Relaxed structures: P-3m1 SrMg2As2(0001) on Fd-3m Si(110)

5 cells of SrMg2As2(0001) on 4 of Si(110), with [1-100] along [1-10]; the film is strained by +0.7% and −1.3% in the plane and +0.2% along its normal. The learned potential PET-MAD placed the film on the substrate, for up to three pairs of terminations. DFT then relaxed up to 6 Å on each side of the interface, with the rest of the substrate held and the rest of the film rigid, and the same atoms of each slab alone.

The interface (30 As, 8 H, 30 Mg, 96 Si and 15 Sr atoms), relaxed in r2SCAN+rVV10:
179
Lattice="-7.6806 0 0 -3.8403 -10.862 0 0 0 60.48" pbc="T T F"
H -7.673 -8.639 7.927
H -3.832 -8.639 7.927
H -9.589 -6.282 7.927
H -5.749 -6.282 7.927
H -7.673 -3.208 7.927
H -3.832 -3.208 7.927
H -5.749 -0.851 7.927
H -1.909 -0.851 7.927
Si -9.593 -10.842 9.143
Si -5.753 -10.842 9.143
Si -7.672 -9.507 9.144
Si -3.832 -9.507 9.144
Si -5.753 -5.411 9.143
Si -1.913 -5.411 9.143
Si -7.672 -4.076 9.144
Si -3.832 -4.076 9.144
Si -7.675 -8.139 11.043
Si -3.834 -8.139 11.043
Si -9.594 -6.785 11.042
Si -5.754 -6.785 11.042
Si -7.675 -2.708 11.043
Si -3.835 -2.708 11.043
Si -5.754 -1.354 11.042
Si -1.913 -1.354 11.042
Si -9.598 -10.858 12.957
Si -5.758 -10.858 12.957
Si -7.677 -9.503 12.956
Si -3.836 -9.503 12.956
Si -9.598 -5.427 12.957
Si -5.758 -5.427 12.957
Si -7.677 -4.072 12.956
Si -3.836 -4.072 12.956
Si -7.681 -8.146 14.87
Si -3.84 -8.146 14.87
Si -9.601 -6.789 14.87
Si -5.76 -6.789 14.87
Si -7.681 -2.716 14.87
Si -3.84 -2.716 14.87
Si -5.76 -1.358 14.87
Si -1.92 -1.358 14.87
Si -7.681 -9.504 16.791
Si -3.84 -9.504 16.791
Si -5.76 -5.431 16.791
Si -1.92 -5.431 16.791
Si -7.681 -4.073 16.791
Si -3.84 -4.073 16.791
Si -5.76 0 16.791
Si -1.92 0 16.791
Si -7.681 -8.146 18.711
Si -3.84 -8.146 18.711
Si -9.601 -6.789 18.711
Si -5.76 -6.789 18.711
Si -7.681 -2.716 18.711
Si -3.84 -2.716 18.711
Si -5.76 -1.358 18.711
Si -1.92 -1.358 18.711
Si -7.681 -9.504 20.631
Si -3.84 -9.504 20.631
Si -5.76 -5.431 20.631
Si -1.92 -5.431 20.631
Si -7.681 -4.073 20.631
Si -3.84 -4.073 20.631
Si -5.76 0 20.631
Si -1.92 0 20.631
Si -7.681 -8.146 22.551
Si -3.84 -8.146 22.551
Si -9.601 -6.789 22.551
Si -5.76 -6.789 22.551
Si -7.681 -2.716 22.551
Si -3.84 -2.716 22.551
Si -5.76 -1.358 22.551
Si -1.92 -1.358 22.551
Si -7.681 -9.504 24.471
Si -3.84 -9.504 24.471
Si -5.76 -5.431 24.471
Si -1.92 -5.431 24.471
Si -7.681 -4.073 24.471
Si -3.84 -4.073 24.471
Si -5.76 0 24.471
Si -1.92 0 24.471
Si -7.686 -8.128 26.361
Si -9.613 -6.789 26.37
Si -5.76 -6.785 26.376
Si -3.839 -2.709 26.421
Si -5.779 -1.381 26.364
Si -1.905 -1.362 26.373
Si -3.846 -8.17 26.467
Si -7.688 -2.746 26.463
Si -7.686 -9.501 28.233
Si -9.582 -10.858 28.254
Si -9.598 -5.452 28.292
Si -5.778 -5.416 28.292
Si -3.839 -4.107 28.332
Si -1.953 -0.01 28.274
Si -3.845 -9.519 28.46
Si -7.701 -4.064 28.473
Si -5.824 -6.954 29.993
Si -5.703 -1.421 30.065
Si -7.721 -8.255 30.182
Si -9.51 -6.704 30.223
Si -2.037 -1.273 30.221
Si -3.807 -2.84 30.338
Si -3.776 -8.026 30.383
Si -7.741 -2.491 30.393
Mg -8.948 -4.811 32.115
Mg -5.445 -10.807 32.379
Mg -5.355 -6.327 32.432
Mg -8.733 -8.766 32.503
As -3.845 -4.081 32.555
Mg -5.237 -1.805 32.601
As -3.832 -8.668 32.807
As -7.798 -2.37 32.982
As -7.685 -6.522 33.62
As -7.721 -10.82 33.725
Sr -2.584 -2.227 35.117
Sr -10.318 -10.807 35.211
Sr -2.567 -6.531 35.165
Sr -6.501 -4.281 35.183
Sr -6.406 -8.648 35.272
As -5.147 -10.853 37.122
As -9.02 -8.659 37.143
As -5.131 -6.473 37.113
As -9.014 -4.319 37.12
As -5.167 -2.156 37.111
Mg -7.707 -10.836 37.931
Mg -3.866 -8.664 37.931
Mg -7.707 -6.491 37.931
Mg -3.866 -4.319 37.931
Mg -7.707 -2.146 37.931
Mg -5.164 -10.838 39.831
Mg -9.004 -8.665 39.831
Mg -5.164 -6.493 39.831
Mg -9.004 -4.321 39.831
Mg -5.164 -2.148 39.831
As -7.713 -10.837 40.641
As -3.872 -8.665 40.641
As -7.713 -6.492 40.641
As -3.872 -4.32 40.641
As -7.713 -2.148 40.641
Sr -10.275 -10.837 42.585
Sr -6.435 -8.665 42.585
Sr -2.594 -6.493 42.585
Sr -6.435 -4.32 42.585
Sr -2.594 -2.148 42.585
As -5.157 -10.836 44.528
As -8.998 -8.664 44.528
As -5.157 -6.491 44.528
As -8.998 -4.319 44.528
As -5.157 -2.146 44.528
Mg -7.707 -10.836 45.337
Mg -3.866 -8.664 45.337
Mg -7.707 -6.491 45.337
Mg -3.866 -4.319 45.337
Mg -7.707 -2.146 45.337
Mg -5.164 -10.838 47.237
Mg -9.004 -8.665 47.237
Mg -5.164 -6.493 47.237
Mg -9.004 -4.321 47.237
Mg -5.164 -2.148 47.237
As -7.713 -10.837 48.046
As -3.872 -8.665 48.046
As -7.713 -6.492 48.046
As -3.872 -4.32 48.046
As -7.713 -2.148 48.046
Sr -10.268 -10.836 49.969
Sr -6.428 -8.664 49.969
Sr -2.588 -6.491 49.969
Sr -6.428 -4.319 49.969
Sr -2.588 -2.146 49.969
As -5.158 -10.838 51.983
As -8.998 -8.666 51.983
As -5.158 -6.494 51.983
As -8.998 -4.321 51.983
As -5.158 -2.149 51.983
Mg -7.706 -10.836 52.573
Mg -3.866 -8.664 52.573
Mg -7.706 -6.491 52.573
Mg -3.866 -4.319 52.573
Mg -7.706 -2.146 52.573

The strained slab of P-3m1 SrMg2As2(0001) alone (30 As, 30 Mg and 15 Sr atoms), relaxed in r2SCAN+rVV10:
75
Lattice="-7.6806 0 0 -3.8403 -10.862 0 0 0 33.6" pbc="T T F"
Mg -5.176 -10.795 6.81
Mg -9.018 -8.622 6.81
Mg -5.177 -6.45 6.81
Mg -9.018 -4.278 6.809
Mg -5.178 -2.104 6.81
As -7.723 -10.795 7.41
As -3.883 -8.622 7.409
As -7.723 -6.451 7.409
As -3.884 -4.278 7.408
As -7.724 -2.106 7.409
Sr -10.288 -10.795 9.418
Sr -6.448 -8.624 9.414
Sr -2.608 -6.45 9.416
Sr -6.449 -4.279 9.415
Sr -2.608 -2.106 9.415
As -5.164 -10.797 11.338
As -9.004 -8.624 11.338
As -5.163 -6.452 11.338
As -9.004 -4.279 11.338
As -5.164 -2.107 11.338
Mg -7.711 -10.796 12.149
Mg -3.87 -8.624 12.149
Mg -7.711 -6.451 12.149
Mg -3.87 -4.279 12.149
Mg -7.711 -2.106 12.149
Mg -5.168 -10.798 14.049
Mg -9.008 -8.626 14.049
Mg -5.168 -6.453 14.049
Mg -9.008 -4.281 14.049
Mg -5.168 -2.108 14.049
As -7.716 -10.797 14.858
As -3.876 -8.625 14.858
As -7.716 -6.452 14.858
As -3.876 -4.28 14.858
As -7.716 -2.108 14.858
Sr -10.279 -10.797 16.802
Sr -6.439 -8.625 16.802
Sr -2.598 -6.453 16.802
Sr -6.439 -4.28 16.802
Sr -2.598 -2.108 16.802
As -5.161 -10.796 18.746
As -9.002 -8.624 18.746
As -5.161 -6.451 18.746
As -9.002 -4.279 18.746
As -5.161 -2.106 18.746
Mg -7.711 -10.796 19.555
Mg -3.87 -8.624 19.555
Mg -7.711 -6.451 19.555
Mg -3.87 -4.279 19.555
Mg -7.711 -2.106 19.555
Mg -5.168 -10.798 21.454
Mg -9.008 -8.626 21.454
Mg -5.168 -6.453 21.454
Mg -9.008 -4.281 21.454
Mg -5.168 -2.108 21.454
As -7.716 -10.797 22.264
As -3.876 -8.625 22.264
As -7.716 -6.452 22.264
As -3.876 -4.28 22.264
As -7.716 -2.108 22.264
Sr -10.272 -10.796 24.187
Sr -6.432 -8.624 24.187
Sr -2.592 -6.451 24.187
Sr -6.432 -4.279 24.187
Sr -2.592 -2.106 24.187
As -5.162 -10.798 26.201
As -9.002 -8.626 26.201
As -5.162 -6.454 26.201
As -9.002 -4.281 26.201
As -5.162 -2.109 26.201
Mg -7.71 -10.796 26.791
Mg -3.869 -8.624 26.791
Mg -7.71 -6.451 26.791
Mg -3.869 -4.279 26.791
Mg -7.71 -2.106 26.791
